Relaxed point defects in TeInFeO6 (P321)

Each is one defect in a periodic cell, named by the atoms that it adds and removes. Nearby atoms may have rearranged, and its site needn't be the most stable one. Unless it was free, the lattice is the bulk crystal's, which may come from another functional.

One O vacancy (Fe12In12O71Te12), relaxed in r2SCAN+rVV10:
107
Lattice="4.3508 -7.5359 -4.7305 -4.3508 -7.5359 4.7305 -8.7017 -15.0718 -9.461" pbc="T T T"
Fe -3.062 -20.365 -11.809
O -7.273 -20.877 -10.796
O -7.475 -26.13 -10.74
O -2.992 -18.664 -10.737
O -5.73 -23.478 -10.51
O -4.442 -21.041 -10.502
Te -8.692 -15.101 -9.457
In -6.044 -25.379 -9.387
In -5.984 -19.962 -9.353
In -5.51 -15.037 -9.437
O -8.779 -16.676 -8.366
O -7.298 -14.362 -8.373
O -1.341 -14.234 -8.39
O -5.72 -21.844 -8.335
O -8.472 -21.675 -8.175
O -7.477 -19.094 -8.183
O -5.769 -16.829 -8.173
O -4.084 -14.145 -8.176
O -8.682 -26.812 -8.108
O -4.367 -19.218 -8.148
O -2.959 -16.803 -8.123
O -7.45 -24.39 -8.016
Te -8.724 -20.101 -7.109
Te -4.375 -17.596 -7.09
Fe -7.441 -17.318 -7.076
Fe -2.594 -15.083 -7.129
Te -4.338 -12.571 -7.116
Fe -7.015 -22.692 -7.049
Te -8.84 -25.221 -6.874
O -10.134 -20.908 -6.079
O -7.319 -20.9 -6.071
O -8.738 -18.483 -6.066
O -5.723 -13.401 -6.073
O -2.943 -13.384 -6.067
O -4.316 -10.963 -6.057
O -3.135 -18.609 -6.038
O -5.861 -18.179 -6.032
O -4.131 -16.02 -6.036
O 1.261 -11.044 -6.026
O -1.483 -10.62 -6.012
O -8.46 -23.498 -5.938
O -5.688 -23.471 -5.803
O -11.637 -23.426 -5.793
O -4.403 -21.025 -5.813
O -1.367 -15.906 -5.845
O -7.313 -15.833 -5.799
O -0.064 -13.451 -5.834
In -1.654 -17.843 -4.767
Te -0.034 -15.037 -4.779
In -5.953 -19.847 -4.734
Te -8.717 -15.11 -4.709
In -5.498 -15.076 -4.727
In -1.622 -12.283 -4.731
In -5.924 -10.327 -4.722
In -1.139 -7.535 -4.713
O -1.37 -14.214 -3.678
O -2.943 -6.783 -3.656
O 3 -6.727 -3.66
O -8.779 -16.699 -3.639
O -7.308 -14.356 -3.64
O -4.401 -9.124 -3.644
O -10.17 -19.556 -3.459
O -4.335 -19.188 -3.401
O -7.434 -19.103 -3.432
O -5.75 -16.781 -3.391
O -2.966 -16.764 -3.402
O -4.108 -14.146 -3.426
O -5.842 -11.998 -3.424
O -0.015 -11.655 -3.387
O -3.114 -11.554 -3.429
O -1.406 -9.237 -3.381
O 1.386 -9.24 -3.385
O 0.263 -6.58 -3.431
Fe -7.41 -17.314 -2.362
Fe -2.572 -15.069 -2.363
Fe -7.408 -12.862 -2.369
Fe 1.271 -12.84 -2.377
Te -4.349 -12.566 -2.373
Fe -3.07 -9.772 -2.356
Fe 1.78 -7.545 -2.365
Fe -3.041 -5.292 -2.379
Te 0.019 -4.997 -2.379
Te -4.348 -17.58 -2.337
Te -0.01 -10.044 -2.326
O -4.099 -16 -1.28
O -5.749 -13.37 -1.319
O -2.941 -13.365 -1.326
O -4.358 -10.949 -1.321
O -1.501 -10.623 -1.273
O 0.236 -8.458 -1.279
O -1.38 -5.814 -1.333
O 0.047 -3.377 -1.338
O -1.336 -15.933 -1.091
O -7.287 -15.823 -1.072
O -0.048 -13.524 -1.09
O -2.97 -8.269 -1.088
Te -8.698 -15.078 -0.006
In -1.559 -12.307 0.013
In -1.168 -7.56 0.027
In -1.598 -2.781 0.004
O -4.504 -9.098 1.031
O -2.991 -6.8 1.071
O -5.816 -11.953 1.287
O -3.036 -11.528 1.342
O -1.508 -4.454 1.282
O -1.501 -9.226 1.371
Fe -3.169 -9.661 2.223
